Relaxed structures: Fm-3m YB12(110) on F-43m ZnTe(110)

2 cells of YB12(110) on 3 of ZnTe(110), with [001] along [1-1-2]; the film is strained by −0.5% and −0.5% in the plane and +0.2% along its normal. The learned potential PET-MAD placed the film on the substrate, for up to three pairs of terminations. DFT then relaxed up to 6 Å on each side of the interface, with the rest of the substrate held and the rest of the film rigid, and the same atoms of each slab alone.

The interface (96 B, 27 Te, 8 Y and 27 Zn atoms), relaxed in r2SCAN+rVV10:
158
Lattice="4.303 6.0853 0 -8.606 6.0853 0 0 0 43.2" pbc="T T F"
Te -2.155 4.4 7.171
Te 2.148 4.4 7.171
Te -2.155 10.485 7.171
Zn -4.308 5.62 7.899
Zn -0.005 5.62 7.899
Zn -4.308 11.705 7.899
Zn -2.153 3.059 9.432
Zn 2.15 3.059 9.432
Zn -2.153 9.144 9.432
Te -0.003 1.528 9.537
Te -4.306 7.613 9.537
Te -0.003 7.614 9.537
Te -2.151 4.547 11.64
Te 2.152 4.547 11.64
Te -2.151 10.633 11.64
Zn -4.302 6.075 11.684
Zn 0.001 6.075 11.684
Zn -4.302 12.16 11.684
Te 0 1.521 13.806
Zn -2.151 3.043 13.806
Zn 2.151 3.043 13.806
Te -4.303 7.607 13.806
Te 0 7.607 13.806
Zn -2.151 9.128 13.806
Zn 0 0 15.958
Te -6.454 4.564 15.958
Te -2.151 4.564 15.958
Te 2.151 4.564 15.958
Zn -4.303 6.085 15.958
Zn 0 6.085 15.958
Te 0 1.521 18.11
Zn -2.151 3.043 18.11
Zn 2.151 3.043 18.11
Te -4.303 7.607 18.11
Te 0 7.607 18.11
Zn -2.151 9.128 18.11
Zn -4.312 6.062 20.212
Zn 0.004 6.072 20.249
Zn -0.009 0.022 20.285
Te -6.455 4.572 20.256
Te -2.175 4.571 20.257
Te 2.171 4.566 20.256
Te -0.033 1.699 22.334
Te -4.173 7.624 22.325
Zn -2.283 3.017 22.352
Zn -6.364 9.095 22.39
Zn -2.046 9.163 22.444
Te -0.026 7.463 22.462
Te -6.644 4.987 24.243
Te 2.458 4.528 24.457
Zn -4.376 6.298 24.479
Zn -0.115 0.689 24.712
Zn 0.222 5.985 24.736
Te -2.728 3.685 25.057
B -3.54 5.513 26.356
B -2.341 10.409 26.375
B 0.38 2.236 26.629
B -0.543 6.277 26.584
B -4.82 6.561 26.598
B -5.553 9.852 26.552
B -0.705 0.663 26.704
B -0.901 3.42 26.689
B -1.089 9.449 26.73
B 2.101 7.504 26.855
B -2.211 6.219 27.224
B -5.014 8.179 27.169
B -3.796 9.888 27.175
B -5.12 5.005 27.325
B -1 7.878 27.261
B 1.895 2.792 27.366
B 3.571 5.139 27.447
B -0.999 4.915 27.512
B 0.602 7.148 27.48
B -0.918 2.023 27.685
B 1.983 4.484 27.911
B 0.569 5.495 27.982
Y -7.257 6.49 28.219
Y -3.045 3.457 28.29
B -2.329 7.545 28.347
B -3.729 8.532 28.308
B -3.769 10.165 29.032
B -5.151 4.982 29.075
B -2.272 5.914 29.064
B -5.257 8.036 29.059
B -0.811 8.03 29.122
B 1.984 3.088 29.152
B -0.745 5.031 29.236
B 3.292 4.962 29.174
B 0.565 6.914 29.225
B -0.867 1.966 29.33
B -2.33 10.605 29.945
B -3.709 5.501 29.977
B -5.197 6.527 29.963
B -5.133 9.537 30.03
B -0.879 9.535 29.997
B 0.627 2.561 30.075
B -0.802 3.556 30.094
B 3.348 6.436 30.072
B -0.914 6.538 30.079
B 1.94 7.456 30.087
B 0.544 0.951 30.829
B -2.309 2.973 30.833
B -3.728 3.977 30.895
B -6.648 6.035 30.866
Y -3.039 8.044 30.916
Y 1.263 5.01 31.005
B 0.59 2.496 31.814
B -0.89 3.471 31.83
B -3.713 5.538 31.814
B -5.193 6.513 31.83
B -0.858 6.509 31.801
B 3.407 6.482 31.814
B 1.995 7.551 31.83
B -0.896 9.525 31.814
B -5.161 9.552 31.801
B -2.308 10.594 31.83
B -0.803 1.906 32.729
B 1.962 2.987 32.695
B -5.106 4.949 32.729
B -0.927 4.954 32.658
B 3.4 5.025 32.694
B -2.341 6.029 32.695
B 0.585 7.091 32.659
B -5.229 7.996 32.658
B -0.902 8.067 32.694
B -3.718 10.134 32.659
Y -3.02 3.47 33.462
B 1.892 4.565 33.532
Y -7.323 6.513 33.462
B -2.411 7.607 33.532
B 0.487 5.557 33.567
B -3.816 8.6 33.567
B -0.994 4.942 34.434
B 0.576 7.159 34.435
B -5.297 7.985 34.434
B -3.727 10.202 34.435
B -0.695 1.831 34.471
B 1.992 3.147 34.543
B -4.998 4.874 34.471
B 3.262 4.941 34.542
B -2.311 6.19 34.543
B -1.041 7.983 34.542
B -0.721 6.413 35.241
B -5.024 9.455 35.241
B -0.952 3.434 35.35
B -5.255 6.477 35.35
B 0.562 2.649 35.389
B -3.74 5.692 35.389
B 3.258 6.455 35.388
B 2.01 7.623 35.354
B -1.044 9.498 35.388
B -2.293 10.665 35.354
B 0.433 1.034 35.881
B -3.87 4.077 35.881
B -2.504 3.107 35.983
B -6.807 6.149 35.983
Y 1.18 5.065 36.064
Y -3.123 8.108 36.064

The strained slab of Fm-3m YB12(110) alone (96 B and 8 Y atoms), relaxed in r2SCAN+rVV10:
104
Lattice="4.303 6.0853 0 -8.606 6.0853 0 0 0 23.04" pbc="T T F"
B -2.099 1.762 6.754
B -1.091 3.188 6.754
B -6.402 4.804 6.754
B -5.394 6.23 6.754
B 0.483 2.752 6.892
B -3.82 5.795 6.892
B 3.139 6.508 6.893
B -1.164 9.551 6.893
B -0.57 6.314 7.027
B -4.873 9.357 7.027
B 2.023 3.058 7.397
B 3.364 4.954 7.397
B -2.28 6.101 7.397
B -0.939 7.997 7.397
B -0.992 4.781 7.492
B 0.734 7.223 7.493
B -5.295 7.824 7.492
B -3.569 10.265 7.493
B -0.652 1.808 7.754
B -4.955 4.85 7.754
B 0.524 5.54 8.158
B -3.779 8.583 8.158
B 1.909 4.561 8.276
B -2.394 7.603 8.276
Y -3.019 3.482 8.432
Y -7.322 6.524 8.432
B 2.023 3.13 9.335
B 3.296 4.931 9.335
B -0.918 4.967 9.301
B -2.28 6.173 9.335
B 0.584 7.09 9.301
B -5.221 8.01 9.301
B -1.007 7.973 9.335
B -3.719 10.133 9.301
B -0.677 1.826 9.455
B -4.981 4.869 9.455
B 0.65 2.603 10.248
B -0.891 3.48 10.19
B -3.653 5.646 10.248
B 3.335 6.4 10.248
B -5.194 6.523 10.19
B -0.778 6.461 10.215
B 1.995 7.56 10.19
B -0.967 9.443 10.248
B -5.082 9.504 10.215
B -2.309 10.603 10.19
B 0.517 0.981 10.976
B -2.356 3.012 11.033
B -3.786 4.024 10.976
B -6.659 6.055 11.033
Y 1.24 5.034 11.114
Y -3.063 8.077 11.114
B 0.585 2.508 11.997
B -0.895 3.483 12.013
B -3.718 5.551 11.997
B -5.198 6.526 12.013
B -0.863 6.522 11.985
B 3.402 6.494 11.997
B 1.99 7.563 12.013
B -0.901 9.537 11.997
B -5.166 9.565 11.985
B -2.313 10.606 12.013
B -0.932 4.966 12.841
B 0.58 7.104 12.842
B -5.234 8.009 12.841
B -3.723 10.146 12.842
B -0.808 1.919 12.912
B 1.957 2.999 12.878
B -5.111 4.961 12.912
B 3.395 5.037 12.877
B -2.346 6.042 12.878
B -0.908 8.08 12.877
Y -3.025 3.483 13.646
Y -7.328 6.525 13.646
B 1.887 4.577 13.715
B -2.416 7.62 13.715
B 0.482 5.57 13.75
B -3.821 8.612 13.75
B -0.999 4.955 14.618
B 0.571 7.172 14.618
B -5.302 7.997 14.618
B -3.732 10.214 14.618
B -0.7 1.844 14.654
B 1.987 3.159 14.726
B -5.003 4.887 14.654
B 3.257 4.953 14.726
B -2.316 6.202 14.726
B -1.046 7.996 14.726
B -0.726 6.425 15.424
B -5.029 9.468 15.424
B -0.958 3.447 15.533
B -5.26 6.489 15.533
B 2.005 7.635 15.537
B -2.298 10.678 15.537
B 0.558 2.661 15.572
B -3.745 5.704 15.572
B 3.253 6.468 15.572
B -1.049 9.51 15.572
B 0.428 1.046 16.064
B -3.875 4.089 16.064
B -2.509 3.119 16.166
Y 1.175 5.077 16.248
B -6.812 6.162 16.166
Y -3.127 8.12 16.248

The interface (96 B, 27 Te, 8 Y and 27 Zn atoms), relaxed in r2SCAN+rVV10:
158
Lattice="4.303 6.0853 0 -8.606 6.0853 0 0 0 43.2" pbc="T T F"
Te -2.155 4.4 7.377
Te 2.148 4.4 7.377
Te -2.155 10.485 7.377
Zn -4.308 5.62 8.105
Zn -0.005 5.62 8.105
Zn -4.308 11.705 8.105
Zn -2.153 3.059 9.638
Zn 2.15 3.059 9.638
Zn -2.153 9.144 9.638
Te -0.003 1.528 9.742
Te -4.306 7.613 9.742
Te -0.003 7.614 9.742
Te -2.151 4.547 11.846
Te 2.152 4.547 11.846
Te -2.151 10.633 11.846
Zn -4.302 6.075 11.889
Zn 0.001 6.075 11.889
Zn -4.302 12.16 11.889
Te 0 1.521 14.012
Zn -2.151 3.043 14.012
Zn 2.151 3.043 14.012
Te -4.303 7.607 14.012
Te 0 7.607 14.012
Zn -2.151 9.128 14.012
Zn 0 0 16.164
Te -6.454 4.564 16.164
Te -2.151 4.564 16.164
Te 2.151 4.564 16.164
Zn -4.303 6.085 16.164
Zn 0 6.085 16.164
Te 0 1.521 18.315
Zn -2.151 3.043 18.315
Zn 2.151 3.043 18.315
Te -4.303 7.607 18.315
Te 0 7.607 18.315
Zn -2.151 9.128 18.315
Te 2.138 4.613 20.406
Zn -4.249 6.04 20.433
Zn 0.027 0.048 20.51
Te -6.425 4.566 20.461
Te -2.094 4.56 20.459
Zn -0.001 6.155 20.544
Zn -6.377 9.028 22.438
Zn -2.05 2.913 22.504
Te -4.234 7.526 22.589
Zn -2.158 9.12 22.631
Te 0.08 1.469 22.753
Te 0.026 7.652 22.772
Zn -4.357 10.8 23.073
Te 2.012 4.511 24.647
Te -1.996 4.596 24.589
Te -6.352 4.868 24.706
Zn -4.001 6.267 24.883
Zn 0.823 6.767 25.24
Y -0.133 0.128 26.207
Y -4.37 3.207 26.308
B -0.61 5.188 26.318
B 0.647 4.034 26.512
B -3.659 7.326 26.616
B -5.16 8.254 26.631
B 0.535 2.453 27.014
B -6.537 4.656 27.032
B -0.772 6.761 27.036
B -6.662 7.603 27.001
B -2.12 7.833 26.994
B 1.885 7.752 26.99
B -2.328 4.674 27.133
B -3.788 5.651 27.094
B -5.034 9.854 27.112
B 2.174 4.772 27.163
B -0.909 1.962 27.842
B 2.033 3.123 27.794
B -2.292 3.156 27.908
B -5.156 5.128 27.945
B -6.695 6.129 27.884
B -2.377 6.326 27.855
B 2.157 6.322 27.886
B -2.154 9.282 27.9
B -3.652 10.385 27.914
B 0.57 7.209 28.013
Y -0.161 4.71 28.84
B -3.723 2.68 28.888
B -5.092 3.657 28.931
Y -4.426 7.705 28.945
B -0.81 0.605 28.958
B -8.034 5.721 28.976
B 1.999 3.2 29.595
B -2.307 6.244 29.62
B -0.835 2.196 29.69
B -2.26 3.221 29.707
B -5.131 5.223 29.729
B 1.974 6.199 29.703
B -6.548 6.276 29.693
B -2.292 9.231 29.693
B -3.755 10.219 29.711
B 0.546 7.214 29.755
B 0.563 2.692 30.517
B -2.267 4.709 30.549
B 1.989 4.712 30.523
B -3.737 5.717 30.549
B -6.564 7.763 30.531
B -2.293 7.763 30.54
B -5.16 9.743 30.542
B -2.298 1.676 30.623
B -6.626 4.725 30.605
B -0.857 6.718 30.567
Y -0.121 0.128 31.471
Y -4.424 3.171 31.471
B 0.577 4.2 31.471
B -0.821 5.186 31.47
B -3.726 7.243 31.471
B -5.124 8.229 31.47
B 0.536 2.604 32.322
B 2.067 4.77 32.322
B -3.767 5.646 32.322
B -2.236 7.813 32.322
B -2.333 1.693 32.361
B -6.636 4.736 32.361
B -2.263 4.696 32.362
B -0.837 6.711 32.36
B -6.566 7.738 32.362
B -5.14 9.754 32.36
B 1.913 3.256 33.143
B -2.39 6.298 33.143
B -0.831 2.103 33.225
B -2.209 3.227 33.242
B -5.134 5.146 33.225
B 2.083 6.225 33.227
B -6.512 6.27 33.242
B 0.564 7.15 33.239
B -2.22 9.268 33.227
B -3.739 10.193 33.239
Y -0.124 4.693 34.045
Y -4.427 7.736 34.045
B -0.734 0.561 34.132
B -5.037 3.604 34.132
B -3.638 2.614 34.273
B -7.941 5.657 34.273
B 1.824 3.318 34.867
B -2.479 6.361 34.867
B -2.157 3.373 35.063
B -6.46 6.415 35.063
B 0.446 7.051 35.055
B -3.857 10.094 35.055
B -0.916 1.95 35.166
B -5.219 4.992 35.166
B 2.199 6.357 35.168
B -2.104 9.399 35.168
B -2.629 1.901 35.625
B 0.655 2.272 35.605
B 2.427 4.77 35.604
B -6.932 4.944 35.625
B -3.648 5.315 35.605
B -1.876 7.813 35.604
B -2.029 4.977 35.788
B -1.023 6.397 35.786
B -6.332 8.02 35.788
B -5.326 9.44 35.786

The strained slab of Fm-3m YB12(110) alone (96 B and 8 Y atoms), relaxed in r2SCAN+rVV10:
104
Lattice="4.303 6.0853 0 -8.606 6.0853 0 0 0 23.04" pbc="T T F"
Y 0.002 0.062 6.654
Y -4.301 3.104 6.654
B 0.792 4.073 6.943
B -0.549 5.001 6.854
B -3.511 7.116 6.943
B -4.852 8.044 6.854
B 0.656 2.444 7.422
B 2.281 4.733 7.417
B -3.646 5.487 7.422
B -2.022 7.776 7.417
B -2.422 1.776 7.516
B -6.725 4.818 7.516
B -2.104 4.772 7.529
B -0.837 6.558 7.538
B -6.407 7.815 7.529
B -5.14 9.601 7.538
B -0.824 1.932 8.241
B -5.127 4.975 8.241
B 2.267 6.301 8.239
B -2.036 9.344 8.239
B -2.095 3.226 8.399
B 1.876 3.301 8.36
B -6.398 6.268 8.399
B -2.426 6.344 8.36
B 0.624 7.067 8.401
B -3.679 10.11 8.401
B -3.591 2.602 9.193
B -7.893 5.644 9.193
B -0.685 0.548 9.283
B -4.988 3.59 9.283
Y -0.068 4.674 9.376
Y -4.371 7.717 9.376
B -0.78 2.115 10.123
B 1.985 3.223 10.11
B -5.083 5.158 10.122
B 2.108 6.199 10.121
B -2.318 6.266 10.11
B -2.195 9.242 10.121
B -2.189 3.206 10.165
B -6.492 6.248 10.165
B 0.611 7.164 10.167
B -3.692 10.207 10.167
B 0.586 2.625 11.01
B -2.216 4.701 11.012
B 2.084 4.742 11.01
B -3.717 5.667 11.01
B -0.808 6.69 11.012
B -6.519 7.743 11.012
B -2.219 7.784 11.01
B -5.111 9.733 11.012
B -2.275 1.672 11.062
B -6.578 4.715 11.062
Y -0.06 0.104 11.934
Y -4.363 3.147 11.934
B 0.639 4.176 11.934
B -0.76 5.162 11.932
B -3.664 7.219 11.934
B -5.062 8.205 11.932
B -2.271 1.669 12.823
B 0.597 2.58 12.784
B -6.574 4.712 12.823
B -2.201 4.672 12.825
B 2.129 4.746 12.784
B -3.706 5.622 12.784
B -0.776 6.687 12.823
B -6.504 7.714 12.825
B -2.174 7.789 12.784
B -5.079 9.73 12.823
B 1.975 3.232 13.605
B -2.328 6.274 13.605
B -0.769 2.079 13.688
B -2.148 3.203 13.704
B -5.072 5.122 13.688
B -6.451 6.246 13.704
B 2.144 6.201 13.689
B 0.625 7.126 13.701
B -2.159 9.244 13.689
B -3.678 10.169 13.701
Y -0.062 4.669 14.507
Y -4.365 7.712 14.507
B -0.673 0.537 14.594
B -4.976 3.58 14.594
B -3.577 2.59 14.735
B -7.88 5.633 14.735
B 1.885 3.295 15.329
B -2.417 6.337 15.329
B -2.095 3.349 15.525
B -6.398 6.392 15.525
B 0.507 7.027 15.517
B -3.796 10.07 15.517
B -0.854 1.926 15.628
B -5.157 4.968 15.628
B 2.261 6.333 15.63
B -2.042 9.376 15.63
B -2.567 1.877 16.087
B 0.717 2.248 16.067
B 2.489 4.746 16.067
B -6.87 4.92 16.087
B -3.586 5.291 16.067
B -1.814 7.789 16.067
B -0.961 6.373 16.249
B -5.264 9.416 16.249
B -1.968 4.953 16.25
B -6.271 7.996 16.25

The interface (96 B, 27 Te, 8 Y and 27 Zn atoms), relaxed in r2SCAN+rVV10:
158
Lattice="4.303 6.0853 0 -8.606 6.0853 0 0 0 43.2" pbc="T T F"
Te -2.155 4.4 6.875
Te 2.148 4.4 6.875
Te -2.155 10.485 6.875
Zn -4.308 5.62 7.603
Zn -0.005 5.62 7.603
Zn -4.308 11.705 7.603
Zn -2.153 3.059 9.136
Zn 2.15 3.059 9.136
Zn -2.153 9.144 9.136
Te -0.003 1.528 9.24
Te -4.306 7.613 9.24
Te -0.003 7.614 9.24
Te -2.151 4.547 11.344
Te 2.152 4.547 11.344
Te -2.151 10.633 11.344
Zn -4.302 6.075 11.387
Zn 0.001 6.075 11.387
Zn -4.302 12.16 11.387
Te 0 1.521 13.51
Zn -2.151 3.043 13.51
Zn 2.151 3.043 13.51
Te -4.303 7.607 13.51
Te 0 7.607 13.51
Zn -2.151 9.128 13.51
Zn 0 0 15.661
Te -6.454 4.564 15.661
Te -2.151 4.564 15.661
Te 2.151 4.564 15.661
Zn -4.303 6.085 15.661
Zn 0 6.085 15.661
Te 0 1.521 17.813
Zn -2.151 3.043 17.813
Zn 2.151 3.043 17.813
Te -4.303 7.607 17.813
Te 0 7.607 17.813
Zn -2.151 9.128 17.813
Te -2.129 4.58 19.894
Te 2.199 4.628 19.93
Zn -4.335 6.041 19.93
Zn 0.008 6.067 19.946
Te -2.197 10.629 20
Zn 0.054 0.114 20.086
Zn -1.919 2.936 21.928
Zn 2.103 2.989 21.942
Te 0.056 7.782 21.948
Te -4.382 7.519 22.085
Zn -2.283 9.117 22.186
Te 0.115 1.441 22.411
Te -2.103 4.775 23.747
Te 2.301 4.903 24.019
Zn -4.42 5.963 24.289
Zn -0.39 7.072 24.344
Te -2.242 10.319 24.54
B -5.364 9.316 25.304
B 0.528 4.991 25.531
B -4.604 7.922 25.552
B -1.153 4.585 25.813
Zn 0.201 1.35 25.934
B -3.736 6.687 26.235
B -6.562 8.523 26.223
B -3.908 9.517 26.168
B 0.595 3.507 26.268
B -0.397 6.289 26.265
B -2.246 5.869 26.597
B -2.293 4.11 27.04
Y -1.587 8.428 26.971
B -0.878 3.093 27.103
Y 2.649 4.992 27.13
B -5.174 6.115 27.188
B -6.569 7.086 27.156
B -0.962 1.459 27.879
B -3.749 9.692 27.883
B 0.594 3.629 28.038
B -3.647 3.711 28.007
B -5.186 4.621 27.971
B -8.086 6.602 27.975
B -3.578 6.657 27.989
B 0.189 6.699 27.989
B -6.614 8.663 28.041
B -2.371 5.399 28.265
B 1.895 7.017 28.731
B 0.635 5.147 28.825
B -3.697 8.154 28.815
B 0.58 8.233 28.83
B -2.31 10.174 28.799
B -3.789 11.207 28.842
B 0.478 2.086 28.913
B -5.193 9.157 28.859
B -3.87 5.196 28.994
B -0.93 5.887 29.087
B -0.893 7.609 29.558
Y -1.616 3.494 29.732
Y -5.971 6.645 29.71
B -2.277 8.63 29.685
B 2 5.595 29.78
B -5.222 10.691 29.771
B 0.499 2.073 30.623
B 0.47 5.119 30.61
B 1.94 7.14 30.607
B 0.475 8.145 30.64
B -3.736 8.161 30.638
B -5.221 9.158 30.643
B -2.336 10.158 30.611
B -3.824 5.145 30.673
B -3.78 11.203 30.652
B -0.926 6.206 30.75
B -0.952 1.553 31.486
B -3.834 3.565 31.528
B 0.54 3.639 31.543
B -5.255 4.596 31.486
B -2.334 5.661 31.518
B -8.137 6.608 31.528
B -3.763 6.682 31.543
B -6.637 8.704 31.518
B 0.506 6.633 31.566
B -3.796 9.676 31.566
B -0.955 3.113 32.3
B -2.345 4.097 32.312
B -5.258 6.156 32.3
B -6.648 7.139 32.312
Y 2.659 5.115 32.388
Y -1.644 8.158 32.388
B -0.889 1.624 33.256
B -3.722 3.626 33.313
B 0.396 3.566 33.349
B -5.192 4.667 33.256
B -2.394 5.59 33.31
B -3.907 6.608 33.349
B 0.542 6.636 33.304
B -8.025 6.668 33.313
B -6.697 8.633 33.31
B -3.76 9.678 33.304
B 2.013 7.226 34.062
B -2.29 10.269 34.062
B 0.513 2.081 34.249
B -3.79 5.123 34.249
B 0.36 5.062 34.198
B -0.986 6.077 34.159
B -3.943 8.104 34.198
B 0.613 8.211 34.18
B -5.289 9.12 34.159
B -3.69 11.254 34.18
B 1.832 5.655 34.798
B -2.471 8.698 34.798
B -1.017 7.652 34.856
B -5.32 10.695 34.856
Y -1.706 3.606 35.072
Y -6.009 6.649 35.072
B 1.67 7.196 35.805
B -2.633 10.239 35.805
B 0.303 1.855 35.912
B -4 4.898 35.912
B 0.236 7.968 36
B -4.067 11.011 36
B -1.152 1.471 36.394
B -5.455 4.513 36.394
B 0.054 0.361 36.47
B -4.249 3.404 36.47

The strained slab of Fm-3m YB12(110) alone (96 B and 8 Y atoms), relaxed in r2SCAN+rVV10:
104
Lattice="4.303 6.0853 0 -8.606 6.0853 0 0 0 24" pbc="T T F"
B 0.583 5.241 6.631
B -5.064 9.226 6.623
B 0.628 3.629 6.989
B -6.601 8.742 6.986
B -0.892 4.646 7.068
B -5.134 7.642 7.077
B -0.331 6.318 7.301
B -3.746 8.728 7.302
B -2.132 5.915 7.355
B -3.522 6.895 7.369
Y -1.278 8.593 7.798
B -2.269 4.241 7.875
B -5.061 6.213 7.883
B -0.808 3.14 7.986
Y 2.768 5.18 7.981
B -6.58 7.224 7.991
B -0.846 1.621 8.786
B -7.998 6.677 8.795
B 0.694 3.728 8.91
B -3.547 3.804 8.922
B -5.04 4.856 8.92
B -6.531 8.838 8.902
B 0.272 6.811 8.968
B -3.483 9.457 8.972
B -2.33 5.541 9.141
B -3.827 6.586 9.156
B 2.018 7.142 9.68
B 0.676 8.333 9.738
B -5.125 9.324 9.747
B -2.179 10.347 9.722
B -3.744 11.223 9.695
B 0.613 2.143 9.799
B 0.679 5.215 9.757
B -3.715 5.145 10.022
B -0.892 5.989 9.961
B -3.883 8.096 9.982
B -0.838 7.694 10.375
B -2.283 8.714 10.378
Y -1.525 3.586 10.689
B 2.07 5.687 10.69
Y -5.933 6.69 10.693
B -5.144 10.787 10.687
B 0.613 2.144 11.547
B -5.109 9.195 11.539
B -2.254 10.199 11.537
B 0.576 5.184 11.559
B 2.036 7.216 11.551
B 0.535 8.208 11.56
B -3.708 11.26 11.577
B -3.691 5.171 11.657
B -0.834 6.295 11.655
B -3.592 8.246 11.67
B -0.852 1.614 12.427
B -5.155 4.657 12.427
B -3.734 3.627 12.469
B 0.64 3.701 12.483
B -2.234 5.723 12.458
B -8.037 6.669 12.469
B -3.663 6.743 12.483
B 0.607 6.695 12.506
B -6.537 8.765 12.458
B -3.696 9.737 12.506
B -0.855 3.174 13.24
B -5.158 6.217 13.24
B -2.245 4.158 13.252
Y 2.759 5.177 13.328
B -6.548 7.201 13.252
Y -1.544 8.219 13.328
B -0.789 1.686 14.196
B -5.092 4.728 14.196
B 0.643 6.697 14.244
B -3.66 9.74 14.244
B 0.496 3.627 14.289
B -3.622 3.687 14.253
B -2.294 5.652 14.251
B -7.925 6.73 14.253
B -3.807 6.67 14.289
B -6.597 8.694 14.251
B 2.113 7.287 15.003
B -2.19 10.33 15.003
B 0.46 5.123 15.139
B -0.886 6.138 15.099
B -3.843 8.166 15.139
B 0.713 8.273 15.12
B -5.189 9.181 15.099
B -3.59 11.315 15.12
B 0.613 2.142 15.189
B -3.69 5.185 15.189
B 1.932 5.717 15.738
B -2.371 8.759 15.738
B -0.917 7.713 15.796
B -5.22 10.756 15.796
Y -1.606 3.668 16.012
Y -5.909 6.71 16.012
B 1.77 7.258 16.745
B -2.533 10.3 16.745
B 0.403 1.916 16.852
B -3.9 4.959 16.852
B 0.336 8.029 16.941
B -3.967 11.072 16.941
B -1.052 1.532 17.334
B -5.355 4.575 17.334
B 0.153 0.423 17.41
B -4.149 3.465 17.41
